Relaxed point defects in AlSbGa3As3 (P3m1)

Each is one defect in a periodic cell, named by the atoms that it adds and removes. Nearby atoms may have rearranged, and its site needn't be the most stable one. Unless it was free, the lattice is the bulk crystal's, which may come from another functional.

One Al vacancy (Al6As21Ga21Sb7, charge -2, atomic moments summing to 0.6 μB), relaxed in r2SCAN+rVV10:
55
Lattice="-8.1269 -7.0381 0 -10.1586 3.519 0 0 0 -13.4377" pbc="T T T"
Sb -8.118 -4.695 -11.173
Sb -12.143 -4.723 -10.819
Sb -14.264 -1.184 -10.826
Sb -10.137 -1.192 -10.822
Sb -6.141 -1.189 -10.82
Sb -2.021 -1.144 -10.82
Sb -8.101 2.385 -10.819
Ga -10.022 -5.816 -9.762
Ga -8.155 -2.527 -9.776
Ga -12.217 -2.363 -9.782
Ga -16.405 -2.292 -9.763
Ga -4.075 -2.346 -9.779
Ga -10.145 1.155 -9.783
Ga -6.092 1.155 -9.757
As -10.142 -5.851 -7.31
As -8.136 -2.362 -7.318
As -16.272 -2.33 -7.311
As -12.196 -2.342 -7.326
As -4.067 -2.338 -7.325
As -10.158 1.179 -7.327
As -6.097 1.176 -7.31
Ga -12.186 -4.703 -6.497
Ga -14.231 -1.181 -6.5
Ga -10.162 -1.183 -6.503
Ga -6.11 -1.192 -6.502
Ga -2.035 -1.177 -6.5
Ga -8.136 2.346 -6.498
Ga -8.13 -4.7 -6.427
As -12.175 -4.692 -4.042
As -8.12 -4.688 -3.99
As -14.228 -1.176 -4.044
As -10.146 -1.174 -4.047
As -6.1 -1.178 -4.047
As -2.029 -1.157 -4.043
As -8.125 2.356 -4.043
Ga -12.182 -2.329 -3.231
Ga -4.054 -2.334 -3.23
Ga -10.154 1.185 -3.229
Ga -6.085 1.184 -3.241
Ga -10.153 -5.853 -3.122
Ga -16.236 -2.34 -3.123
Ga -8.12 -2.321 -3.13
As -4.088 -2.375 -0.766
As -12.148 -2.331 -0.767
As -10.183 1.233 -0.766
As -6.088 1.179 -0.778
As -10.015 -5.77 -0.704
As -8.141 -2.484 -0.716
As -16.392 -2.259 -0.708
Al -12.12 -4.747 -0.096
Al -14.271 -1.265 -0.097
Al -10.062 -1.153 -0.095
Al -6.184 -1.204 -0.096
Al -2.094 -1.078 -0.095
Al -8.104 2.436 -0.097

One interstitial As atom (Al7As22Ga21Sb7, charge +1), loosely relaxed in r2SCAN+rVV10:
57
Lattice="-8.1269 -7.0381 0 -10.1586 3.519 0 0 0 -13.4377" pbc="T T T"
Al -14.295 -1.193 -13.394
Al -10.183 -1.201 -13.427
Al -6.108 -1.202 -13.434
Sb -8.224 -4.633 -10.877
Sb -8.064 2.089 -10.854
Sb -12.183 -4.741 -10.792
Sb -10.155 -1.212 -10.757
Sb -6.035 -1.237 -10.761
Sb -1.937 -1.161 -10.794
Sb -14.201 -1.222 -10.602
Ga -16.505 -2.589 -10.033
Ga -10.153 -5.862 -9.725
Ga -12.131 -2.441 -9.694
Ga -8.079 -2.344 -9.707
Ga -3.941 -2.281 -9.697
Ga -10.148 1.125 -9.694
Ga -6.008 1.107 -9.706
As -5.569 -4.448 -8.156
As -17.051 -2.864 -7.609
As -10.27 -5.773 -7.281
As -12.095 -2.393 -7.282
As -8.056 -2.322 -7.27
As -10.189 1.095 -7.259
As -6.109 1.145 -7.286
As -3.875 -2.102 -7.248
Ga -12.288 -4.7 -6.451
Ga -8.286 -4.645 -6.486
Ga -10.112 -1.228 -6.456
Ga -6.018 -1.178 -6.47
Ga -13.915 -0.975 -6.543
Ga -8.124 2.179 -6.46
Ga -1.894 -1.036 -6.441
As -14.232 -1.191 -4.102
As -12.205 -4.702 -4.012
As -8.13 -4.712 -4.044
As -10.173 -1.207 -4.011
As -6.09 -1.197 -4.027
As -2.017 -1.184 -4.01
As -8.122 2.305 -4.023
Ga -16.247 -2.365 -3.28
Ga -10.165 -5.872 -3.249
Ga -4.06 -2.372 -3.244
Ga -12.22 -2.345 -3.215
Ga -8.125 -2.349 -3.246
Ga -10.153 1.149 -3.234
Ga -6.08 1.149 -3.229
As -10.202 -5.879 -0.799
As -16.293 -2.366 -0.786
As -4.076 -2.369 -0.759
As -8.148 -2.344 -0.789
As -10.185 1.143 -0.784
As -6.104 1.142 -0.782
As -12.243 -2.345 -0.73
Al -8.184 -4.7 -0.077
Al -8.145 2.292 -0.067
Al -12.221 -4.715 -0.012
Al -2.038 -1.19 -0.017

One interstitial As atom (Al7As22Ga21Sb7, charge +3), loosely relaxed in r2SCAN+rVV10:
57
Lattice="-8.1269 -7.0381 0 -10.1586 3.519 0 0 0 -13.4377" pbc="T T T"
As -10.172 3.414 -11.889
Sb -12.254 -4.602 -10.835
Sb -8.135 -4.597 -10.796
Sb -10.136 -1.186 -10.846
Sb -6.005 -1.17 -10.842
Sb -2.205 -1.183 -10.85
Sb -14.158 -1.15 -10.841
Sb -7.946 2.323 -10.822
Ga -10.16 1.158 -9.778
Ga -10.246 -5.802 -9.748
Ga -16.195 -2.306 -9.734
Ga -12.171 -2.311 -9.692
Ga -8.076 -2.157 -9.654
Ga -4.215 -2.493 -9.558
Ga -5.905 1.061 -9.586
As -10.149 -5.864 -7.318
As -16.246 -2.34 -7.309
As -12.181 -2.337 -7.285
As -8.133 -2.335 -7.264
As -10.156 1.207 -7.337
As -4.065 -2.358 -7.198
As -6.071 1.17 -7.216
Ga -12.145 -4.687 -6.488
Ga -8.123 -4.718 -6.516
Ga -14.218 -1.219 -6.485
Ga -10.172 -1.151 -6.512
Ga -6.109 -1.189 -6.465
Ga -2.008 -1.162 -6.508
Ga -8.136 2.352 -6.52
As -8.097 -4.676 -4.062
As -2.005 -1.16 -4.056
As -10.135 -1.144 -4.054
As -8.096 2.358 -4.062
As -12.138 -4.672 -4.047
As -14.197 -1.188 -4.047
As -6.074 -1.164 -4.045
Ga -10.112 -5.844 -3.279
Ga -16.23 -2.328 -3.277
Ga -12.152 -2.322 -3.273
Ga -8.099 -2.317 -3.285
Ga -4.04 -2.345 -3.325
Ga -10.122 1.213 -3.286
Ga -6.042 1.196 -3.316
As -4.089 -2.36 -0.873
As -6.032 1.171 -0.861
As -10.134 -5.836 -0.792
As -16.231 -2.329 -0.795
As -12.176 -2.323 -0.813
As -8.118 -2.292 -0.823
As -10.137 1.198 -0.781
Al -12.177 -4.671 -0.073
Al -8.1 -4.627 -0.081
Al -14.196 -1.162 -0.08
Al -10.152 -1.168 -0.073
Al -6.072 -1.161 -0.111
Al -2.104 -1.189 -0.128
Al -8.025 2.332 -0.095

One interstitial As atom (Al7As22Ga21Sb7, charge -1), loosely relaxed in r2SCAN+rVV10:
57
Lattice="-8.1269 -7.0381 0 -10.1586 3.519 0 0 0 -13.4377" pbc="T T T"
Al -14.554 -1.071 -13.386
Al -9.917 -1.112 -13.392
Sb -8.182 -4.652 -10.812
Sb -12.223 -4.64 -10.83
Sb -2.048 -1.152 -10.801
Sb -14.269 -1.104 -10.759
Sb -10.166 -1.114 -10.763
Sb -6.104 -1.138 -10.796
Sb -8.144 2.398 -10.832
Ga -10.199 -5.822 -9.79
Ga -16.302 -2.298 -9.775
Ga -12.216 -2.297 -9.79
Ga -8.134 -2.308 -9.764
Ga -10.158 1.248 -9.765
Ga -6.121 1.228 -9.794
Ga -4.079 -2.275 -9.74
As -10.211 -5.836 -7.343
As -16.326 -2.307 -7.331
As -12.239 -2.3 -7.337
As -8.157 -2.32 -7.326
As -4.103 -2.29 -7.313
As -10.187 1.229 -7.328
As -6.153 1.207 -7.345
Ga -12.247 -4.686 -6.558
Ga -14.299 -1.137 -6.553
Ga -10.186 -1.137 -6.554
Ga -8.199 -4.675 -6.508
Ga -6.142 -1.15 -6.514
Ga -2.066 -1.153 -6.522
Ga -8.164 2.379 -6.503
As -12.227 -4.712 -4.113
As -6.123 -1.155 -4.062
As -2.04 -1.155 -4.069
As -14.268 -1.141 -4.11
As -10.189 -1.142 -4.111
As -8.189 -4.664 -4.049
As -8.139 2.394 -4.041
Ga -12.228 -2.366 -3.312
Ga -4.078 -2.325 -3.299
Ga -10.162 1.19 -3.284
Ga -10.204 -5.848 -3.225
Ga -16.296 -2.279 -3.225
Ga -8.163 -2.309 -3.245
Ga -6.114 1.199 -3.239
As -13.523 -2.822 -1.124
As -11.011 -2.834 -1.132
As -10.291 -6.05 -0.776
As -7.975 -2.407 -0.781
As -4.021 -2.367 -0.833
As -16.534 -2.317 -0.765
As -6.138 1.052 -0.784
As -10.109 1.155 -0.82
Al -12.272 -4.71 -0.05
Al -8.103 2.37 -0.067
Al -8.388 -4.719 -0.031
Al -6.004 -1.251 -0.016
Al -1.98 -1.31 -0.017

One interstitial As atom (Al7As22Ga21Sb7, charge -3), loosely relaxed in r2SCAN+rVV10:
57
Lattice="-8.1269 -7.0381 0 -10.1586 3.519 0 0 0 -13.4377" pbc="T T T"
Al -12.663 -4.586 -13.432
Al -10.011 -1.624 -13.428
Al -13.893 -0.856 -13.434
Sb -8.116 -4.734 -10.879
Sb -2.007 -1.158 -10.861
Sb -8.154 2.346 -10.871
Sb -12.257 -4.682 -10.767
Sb -10.139 -1.252 -10.771
Sb -6.092 -1.176 -10.803
Sb -14.168 -1.138 -10.763
Ga -10.156 -5.853 -9.798
Ga -8.094 -2.403 -9.767
Ga -16.244 -2.348 -9.797
Ga -4.027 -2.301 -9.769
Ga -10.152 1.163 -9.804
Ga -6.149 1.18 -9.758
Ga -12.183 -2.351 -9.698
As -10.178 -5.843 -7.327
As -8.125 -2.363 -7.313
As -16.252 -2.336 -7.325
As -12.197 -2.34 -7.265
As -4.064 -2.319 -7.315
As -10.178 1.168 -7.332
As -6.131 1.174 -7.307
Ga -12.227 -4.708 -6.48
Ga -8.135 -4.715 -6.467
Ga -14.232 -1.163 -6.482
Ga -10.152 -1.193 -6.479
Ga -6.11 -1.187 -6.501
Ga -2.04 -1.168 -6.483
Ga -8.16 2.338 -6.483
As -12.187 -4.694 -4.033
As -8.114 -4.729 -4.01
As -14.216 -1.162 -4.031
As -10.132 -1.151 -4.026
As -6.092 -1.172 -4.049
As -2.02 -1.145 -4.025
As -8.156 2.35 -4.027
Ga -8.115 -2.373 -3.262
Ga -12.168 -2.328 -3.259
Ga -4.03 -2.313 -3.262
Ga -6.117 1.198 -3.267
Ga -10.156 -5.838 -3.011
Ga -16.202 -2.344 -3.037
Ga -10.167 1.194 -3.009
As -0.038 -0.007 -1.449
As -7.957 -2.579 -0.812
As -12.167 -2.346 -0.792
As -3.947 -2.08 -0.802
As -6.402 1.157 -0.819
As -10.588 -5.529 -0.6
As -15.759 -2.173 -0.602
As -10.225 0.667 -0.586
Al -8.002 -4.978 -0.171
Al -8.427 2.411 -0.17
Al -6.098 -1.166 -0.052
Al -1.87 -0.933 -0.142

One interstitial As atom (Al7As22Ga21Sb7, charge +2, atomic moments summing to 0.6 μB), relaxed in r2SCAN+rVV10:
57
Lattice="-8.1269 -7.0381 0 -10.1586 3.519 0 0 0 -13.4377" pbc="T T T"
As -10.21 3.406 -11.849
Sb -12.23 -4.616 -10.833
Sb -8.119 -4.579 -10.781
Sb -14.158 -1.19 -10.829
Sb -10.125 -1.154 -10.84
Sb -5.974 -1.182 -10.837
Sb -2.228 -1.177 -10.83
Sb -7.958 2.299 -10.786
Ga -10.172 1.182 -9.764
Ga -10.22 -5.793 -9.747
Ga -16.205 -2.329 -9.742
Ga -12.143 -2.322 -9.713
Ga -8.074 -2.157 -9.679
Ga -4.194 -2.525 -9.57
Ga -5.917 1.055 -9.624
As -10.148 -5.847 -7.314
As -16.235 -2.329 -7.313
As -12.178 -2.33 -7.299
As -8.122 -2.316 -7.28
As -10.149 1.2 -7.323
As -4.059 -2.347 -7.207
As -6.069 1.176 -7.243
Ga -12.159 -4.68 -6.498
Ga -8.114 -4.699 -6.528
Ga -14.213 -1.206 -6.485
Ga -10.165 -1.162 -6.51
Ga -6.103 -1.174 -6.467
Ga -2.003 -1.155 -6.51
Ga -8.127 2.359 -6.521
As -12.162 -4.675 -4.058
As -8.101 -4.678 -4.073
As -10.141 -1.172 -4.065
As -2.008 -1.159 -4.063
As -8.1 2.355 -4.068
As -14.201 -1.185 -4.045
As -6.079 -1.165 -4.041
Ga -10.13 -5.833 -3.293
Ga -16.235 -2.332 -3.271
Ga -12.162 -2.327 -3.266
Ga -8.102 -2.327 -3.276
Ga -4.036 -2.34 -3.309
Ga -10.126 1.187 -3.305
Ga -6.058 1.194 -3.291
As -4.049 -2.331 -0.855
As -10.158 -5.813 -0.83
As -16.231 -2.329 -0.797
As -12.183 -2.322 -0.807
As -8.107 -2.315 -0.815
As -10.136 1.17 -0.832
As -6.066 1.179 -0.835
Al -12.194 -4.673 -0.074
Al -8.115 -4.66 -0.063
Al -10.142 -1.173 -0.077
Al -6.062 -1.168 -0.102
Al -14.202 -1.144 -0.072
Al -2.033 -1.15 -0.108
Al -8.081 2.335 -0.07

One interstitial As atom (Al7As22Ga21Sb7, charge -2, atomic moments summing to 0.5 μB), loosely relaxed in r2SCAN+rVV10:
57
Lattice="-8.1269 -7.0381 0 -10.1586 3.519 0 0 0 -13.4377" pbc="T T T"
Al -9.99 -1.56 -13.405
Al -13.937 -0.832 -13.428
Sb -12.238 -4.689 -10.777
Sb -8.118 -4.733 -10.838
Sb -10.132 -1.23 -10.759
Sb -6.087 -1.174 -10.787
Sb -2.005 -1.16 -10.839
Sb -14.176 -1.138 -10.767
Sb -8.149 2.346 -10.838
Ga -10.158 -5.858 -9.776
Ga -8.091 -2.393 -9.758
Ga -16.238 -2.344 -9.781
Ga -4.027 -2.307 -9.76
Ga -10.152 1.169 -9.781
Ga -6.131 1.182 -9.756
Ga -12.183 -2.352 -9.72
As -10.182 -5.85 -7.312
As -8.12 -2.376 -7.307
As -16.252 -2.342 -7.315
As -12.201 -2.344 -7.286
As -4.064 -2.322 -7.311
As -10.178 1.162 -7.319
As -6.129 1.173 -7.307
Ga -12.23 -4.705 -6.491
Ga -8.136 -4.732 -6.465
Ga -14.23 -1.166 -6.494
Ga -10.152 -1.209 -6.506
Ga -6.111 -1.189 -6.507
Ga -2.043 -1.174 -6.488
Ga -8.158 2.333 -6.488
As -10.13 -1.198 -4.056
As -6.099 -1.178 -4.054
As -12.213 -4.683 -4.042
As -8.12 -4.747 -4
As -14.219 -1.159 -4.042
As -2.027 -1.158 -4.03
As -8.161 2.336 -4.03
Ga -8.109 -2.387 -3.255
Ga -12.179 -2.32 -3.262
Ga -4.045 -2.314 -3.263
Ga -6.126 1.186 -3.263
Ga -10.197 -5.844 -3.091
Ga -16.198 -2.356 -3.085
Ga -10.178 1.131 -3.116
As -10.182 3.395 -1.363
As -7.967 -2.564 -0.799
As -12.168 -2.267 -0.794
As -3.982 -2.071 -0.806
As -6.336 1.178 -0.808
As -10.525 -5.55 -0.657
As -10.254 0.734 -0.67
As -15.801 -2.151 -0.643
Al -8.032 -4.974 -0.095
Al -1.934 -0.935 -0.098
Al -8.328 2.425 -0.102
Al -12.58 -4.533 -0.005
Al -6.11 -1.149 -0.027

One interstitial Sb atom (Al7As21Ga21Sb8, charge +1), loosely relaxed in r2SCAN+rVV10:
57
Lattice="-8.1269 -7.0381 0 -10.1586 3.519 0 0 0 -13.4377" pbc="T T T"
Al -8.109 -4.612 -13.41
Al -10.129 -1.096 -13.429
Al -6.072 -1.115 -13.423
Sb -7.991 1.005 -11.306
Sb -9.531 3.296 -11.285
Sb -12.286 -4.703 -10.81
Sb -8.288 -4.345 -10.753
Sb -14.297 -1.405 -10.8
Sb -2.193 -1.173 -10.765
Sb -5.887 -1.282 -10.735
Sb -10.356 -1.221 -10.741
Ga -10.23 -5.787 -9.766
Ga -8.15 -2.017 -9.679
Ga -10.226 1.14 -9.705
Ga -4.043 -2.66 -9.609
Ga -12.281 -2.459 -9.625
Ga -16.477 -2.164 -9.62
Ga -6.047 1.115 -9.629
As -10.179 -5.836 -7.321
As -8.149 -2.303 -7.27
As -10.153 1.216 -7.285
As -4.069 -2.353 -7.225
As -16.287 -2.305 -7.228
As -12.22 -2.327 -7.23
As -6.101 1.191 -7.228
Ga -12.18 -4.688 -6.476
Ga -8.177 -4.675 -6.482
Ga -10.176 -1.155 -6.487
Ga -6.119 -1.18 -6.475
Ga -2.041 -1.144 -6.507
Ga -8.134 2.368 -6.481
Ga -14.239 -1.169 -6.434
As -2.046 -1.133 -4.052
As -12.171 -4.67 -4.035
As -8.152 -4.635 -4.028
As -14.227 -1.16 -4.005
As -6.092 -1.164 -4.037
As -10.171 -1.149 -4.041
As -8.132 2.374 -4.03
Ga -16.273 -2.287 -3.264
Ga -10.185 1.202 -3.285
Ga -6.063 1.198 -3.297
Ga -10.147 -5.828 -3.211
Ga -12.186 -2.32 -3.237
Ga -8.128 -2.277 -3.218
Ga -4.055 -2.317 -3.238
As -6.029 1.215 -0.859
As -12.156 -2.277 -0.781
As -8.106 -2.259 -0.753
As -4.05 -2.29 -0.782
As -16.234 -2.244 -0.808
As -10.17 1.228 -0.838
As -10.127 -5.795 -0.741
Al -8.085 2.401 -0.2
Al -12.178 -4.633 -0.042
Al -14.191 -1.125 -0.039
Al -2.023 -1.125 -0.016

One interstitial Sb atom (Al7As21Ga21Sb8, charge +3), loosely relaxed in r2SCAN+rVV10:
57
Lattice="-8.1269 -7.0381 0 -10.1586 3.519 0 0 0 -13.4377" pbc="T T T"
Sb -10.18 -3.626 -11.878
Sb -12.468 -4.752 -10.787
Sb -7.897 -4.813 -10.754
Sb -6.066 -1.211 -10.813
Sb -2.062 -1.177 -10.815
Sb -14.255 -1.095 -10.806
Sb -8.078 2.334 -10.798
Sb -10.157 -0.983 -10.742
Ga -10.192 -5.878 -9.755
Ga -8.1 -2.355 -9.725
Ga -12.245 -2.293 -9.741
Ga -4.061 -2.324 -9.663
Ga -10.165 1.421 -9.598
Ga -15.987 -2.491 -9.541
Ga -6.307 0.968 -9.532
As -10.181 -5.842 -7.316
As -12.2 -2.354 -7.304
As -8.15 -2.355 -7.292
As -4.082 -2.346 -7.258
As -16.246 -2.362 -7.182
As -6.129 1.148 -7.174
As -10.197 1.187 -7.218
Ga -12.194 -4.691 -6.494
Ga -8.162 -4.699 -6.498
Ga -14.196 -1.178 -6.471
Ga -10.183 -1.207 -6.496
Ga -6.123 -1.234 -6.468
Ga -2.079 -1.156 -6.482
Ga -8.166 2.319 -6.43
As -12.199 -4.693 -4.039
As -8.119 -4.697 -4.04
As -14.194 -1.163 -4.031
As -10.157 -1.165 -4.041
As -6.102 -1.206 -4.031
As -2.045 -1.156 -4.03
As -8.137 2.342 -4.015
Ga -10.153 -5.838 -3.277
Ga -16.221 -2.335 -3.298
Ga -12.171 -2.337 -3.268
Ga -8.135 -2.345 -3.264
Ga -4.057 -2.335 -3.253
Ga -10.166 1.195 -3.268
Ga -6.106 1.155 -3.312
As -6.176 1.12 -0.858
As -10.17 -5.857 -0.773
As -16.181 -2.378 -0.842
As -8.135 -2.355 -0.778
As -12.186 -2.332 -0.78
As -4.078 -2.341 -0.793
As -10.186 1.242 -0.806
Al -8.011 -4.756 -0.083
Al -12.333 -4.745 -0.113
Al -10.158 -1.075 -0.062
Al -8.133 2.339 -0.064
Al -14.218 -1.164 -0.038
Al -6.101 -1.196 -0.046
Al -2.066 -1.176 -0.038

One interstitial Sb atom (Al7As21Ga21Sb8, charge -1), relaxed in r2SCAN+rVV10:
57
Lattice="-8.1269 -7.0381 0 -10.1586 3.519 0 0 0 -13.4377" pbc="T T T"
Al -12.218 -4.666 -13.434
Al -6.065 -1.152 -13.384
Al -10.113 -1.14 -13.403
Sb -8.004 1.043 -11.253
Sb -17.72 -3.466 -11.171
Sb -8.614 -4.29 -10.964
Sb -12.464 -4.799 -10.779
Sb -10.093 -1.457 -10.758
Sb -14.289 -1.322 -10.795
Sb -2.112 -1.236 -10.77
Sb -5.78 -0.971 -10.738
Ga -10.367 -5.84 -9.774
Ga -12.205 -2.46 -9.771
Ga -10.189 1.001 -9.797
Ga -4.099 -2.572 -9.664
Ga -7.787 -2.213 -9.702
Ga -15.882 -2.905 -9.407
Ga -6.5 2.091 -9.437
As -10.2 -5.833 -7.329
As -4.054 -2.379 -7.257
As -12.22 -2.341 -7.327
As -8.14 -2.307 -7.291
As -10.116 1.237 -7.34
As -6.134 1.182 -7.229
As -16.312 -2.269 -7.141
Ga -2.017 -1.165 -6.557
Ga -10.197 -1.128 -6.558
Ga -12.221 -4.689 -6.498
Ga -8.201 -4.645 -6.483
Ga -6.097 -1.199 -6.502
Ga -14.219 -1.193 -6.446
Ga -8.124 2.382 -6.392
As -6.088 -1.164 -4.058
As -10.182 -1.15 -4.087
As -2.038 -1.149 -4.087
As -12.19 -4.665 -4.048
As -8.171 -4.663 -4.024
As -14.211 -1.167 -4.006
As -8.153 2.354 -3.963
Ga -8.132 -2.277 -3.269
Ga -4.049 -2.316 -3.25
Ga -6.07 1.19 -3.259
Ga -10.183 -5.849 -3.22
Ga -16.265 -2.294 -3.245
Ga -12.174 -2.324 -3.207
Ga -10.201 1.183 -3.237
As -10.169 -5.826 -0.761
As -12.161 -2.303 -0.75
As -4.053 -2.297 -0.802
As -16.245 -2.25 -0.8
As -8.096 -2.241 -0.829
As -10.17 1.21 -0.788
As -6.07 1.195 -0.838
Al -8.154 -4.585 -0.075
Al -8.121 2.409 -0.073
Al -14.2 -1.126 -0.021
Al -2.03 -1.15 -0.008

One interstitial Sb atom (Al7As21Ga21Sb8, charge -3), loosely relaxed in r2SCAN+rVV10:
57
Lattice="-8.1269 -7.0381 0 -10.1586 3.519 0 0 0 -13.4377" pbc="T T T"
Al -14.334 -1.067 -13.426
Al -10.225 -1.055 -13.396
Al -2.145 -1.128 -13.335
Al -6.27 -0.992 -13.2
Sb -8.027 1.036 -11.443
Sb -7.081 -3.886 -11.296
Sb -7.763 -6.591 -11.008
Sb -12.043 -4.812 -10.781
Sb -14.184 -1.646 -10.829
Sb -2.326 -1.576 -10.692
Sb -10.203 -1.296 -10.735
Sb -5.819 -0.953 -10.516
Ga -10.137 1.182 -9.876
Ga -10.052 -6.158 -9.805
Ga -4.337 -2.903 -9.653
Ga -12.094 -2.518 -9.662
Ga -8.044 -2.18 -9.704
Ga -6.23 1.763 -9.618
Ga -15.773 -3.237 -9.496
As -10.118 1.196 -7.379
As -10.181 -5.9 -7.342
As -12.203 -2.39 -7.252
As -8.148 -2.355 -7.281
As -4.033 -2.447 -7.269
As -16.27 -2.347 -7.24
As -6.113 1.143 -7.245
Ga -12.189 -4.749 -6.49
Ga -8.177 -4.711 -6.52
Ga -6.056 -1.24 -6.53
Ga -2.014 -1.214 -6.536
Ga -10.177 -1.146 -6.547
Ga -14.237 -1.229 -6.436
Ga -8.124 2.346 -6.43
As -8.181 -4.632 -4.05
As -2.094 -1.152 -4.051
As -10.214 -1.115 -4.086
As -6.104 -1.148 -4.069
As -12.195 -4.674 -4.034
As -14.233 -1.149 -3.999
As -8.175 2.348 -3.99
Ga -16.284 -2.299 -3.29
Ga -8.163 -2.223 -3.279
Ga -10.174 -5.842 -3.198
Ga -12.196 -2.315 -3.217
Ga -4.109 -2.305 -3.159
Ga -10.242 1.217 -3.212
Ga -6.089 1.201 -3.231
As -16.367 -2.14 -0.882
As -8.219 -2.126 -0.857
As -12.263 -2.227 -0.774
As -10.276 1.301 -0.77
As -6.178 1.323 -0.808
As -10.248 -5.791 -0.737
As -4.218 -2.207 -0.705
Al -8.268 -4.474 -0.079
Al -12.281 -4.589 -0.004
Al -8.267 2.601 -0.043

One interstitial Sb atom (Al7As21Ga21Sb8, charge +2, atomic moments summing to 0.5 μB), loosely relaxed in r2SCAN+rVV10:
57
Lattice="-8.1269 -7.0381 0 -10.1586 3.519 0 0 0 -13.4377" pbc="T T T"
Sb -10.228 -3.548 -11.994
Sb -12.437 -4.787 -10.752
Sb -14.215 -1.163 -10.803
Sb -6.049 -1.242 -10.793
Sb -2.074 -1.195 -10.8
Sb -8.062 2.304 -10.787
Sb -7.931 -4.86 -10.708
Sb -10.107 -0.983 -10.739
Ga -10.182 -5.881 -9.763
Ga -12.187 -2.317 -9.754
Ga -8.089 -2.401 -9.747
Ga -4.05 -2.384 -9.684
Ga -16.041 -2.477 -9.575
Ga -10.165 1.441 -9.613
Ga -6.268 0.96 -9.539
As -10.178 -5.854 -7.314
As -12.195 -2.358 -7.31
As -8.144 -2.362 -7.305
As -4.085 -2.351 -7.272
As -16.235 -2.365 -7.196
As -6.138 1.14 -7.174
As -10.199 1.187 -7.229
Ga -12.197 -4.704 -6.498
Ga -8.151 -4.708 -6.507
Ga -14.204 -1.18 -6.484
Ga -10.172 -1.212 -6.51
Ga -6.126 -1.239 -6.465
Ga -2.085 -1.164 -6.485
Ga -8.167 2.325 -6.435
As -10.157 -1.165 -4.052
As -12.203 -4.69 -4.041
As -8.122 -4.698 -4.046
As -14.213 -1.161 -4.044
As -6.104 -1.207 -4.022
As -2.052 -1.159 -4.033
As -8.139 2.343 -4.016
Ga -10.155 -5.838 -3.268
Ga -16.231 -2.337 -3.278
Ga -12.188 -2.321 -3.288
Ga -8.135 -2.348 -3.256
Ga -10.171 1.197 -3.27
Ga -6.105 1.158 -3.292
Ga -4.061 -2.339 -3.239
As -10.171 -5.842 -0.773
As -16.199 -2.36 -0.823
As -12.218 -2.29 -0.824
As -8.136 -2.346 -0.771
As -4.084 -2.318 -0.782
As -6.159 1.148 -0.84
As -10.187 1.267 -0.81
Al -12.321 -4.692 -0.068
Al -10.174 -1.051 -0.077
Al -8.025 -4.752 -0.011
Al -6.104 -1.171 -0.02
Al -2.067 -1.158 -0.019
Al -14.232 -1.141 -0.032
Al -8.128 2.35 -0.04

One interstitial Sb atom (Al7As21Ga21Sb8, charge -2, atomic moments summing to 0.5 μB), relaxed in r2SCAN+rVV10:
57
Lattice="-8.1269 -7.0381 0 -10.1586 3.519 0 0 0 -13.4377" pbc="T T T"
Al -10.217 -1.067 -13.423
Al -2.134 -1.127 -13.383
Al -6.24 -1.011 -13.295
Sb -8.044 1.102 -11.364
Sb -7.153 -3.891 -11.218
Sb -7.756 -6.607 -10.952
Sb -12.046 -4.823 -10.779
Sb -14.176 -1.601 -10.821
Sb -10.233 -1.278 -10.761
Sb -2.329 -1.503 -10.747
Sb -5.925 -0.946 -10.618
Ga -10.063 -6.129 -9.769
Ga -10.191 1.156 -9.848
Ga -4.312 -2.827 -9.695
Ga -12.096 -2.518 -9.67
Ga -8.106 -2.134 -9.68
Ga -6.214 1.811 -9.585
Ga -15.744 -3.186 -9.481
As -10.134 1.184 -7.366
As -10.183 -5.911 -7.327
As -4.061 -2.451 -7.285
As -12.202 -2.398 -7.263
As -8.158 -2.361 -7.274
As -16.253 -2.367 -7.221
As -6.116 1.125 -7.245
Ga -12.199 -4.756 -6.488
Ga -8.166 -4.732 -6.526
Ga -6.077 -1.252 -6.517
Ga -10.189 -1.163 -6.535
Ga -2.03 -1.227 -6.534
Ga -14.23 -1.237 -6.433
Ga -8.135 2.321 -6.422
As -8.174 -4.648 -4.056
As -2.084 -1.156 -4.052
As -10.218 -1.124 -4.08
As -6.105 -1.148 -4.062
As -12.195 -4.676 -4.036
As -14.231 -1.154 -3.998
As -8.173 2.345 -3.987
Ga -16.28 -2.3 -3.276
Ga -8.163 -2.238 -3.295
Ga -10.172 -5.837 -3.196
Ga -12.2 -2.321 -3.215
Ga -4.099 -2.308 -3.182
Ga -10.232 1.211 -3.206
Ga -6.088 1.205 -3.232
As -16.344 -2.149 -0.86
As -8.208 -2.135 -0.874
As -12.243 -2.248 -0.77
As -10.252 1.295 -0.762
As -6.164 1.313 -0.808
As -10.216 -5.784 -0.728
As -4.195 -2.229 -0.731
Al -8.223 -4.467 -0.078
Al -12.26 -4.61 -0.003
Al -14.297 -1.089 -0.006
Al -8.238 2.585 -0.041
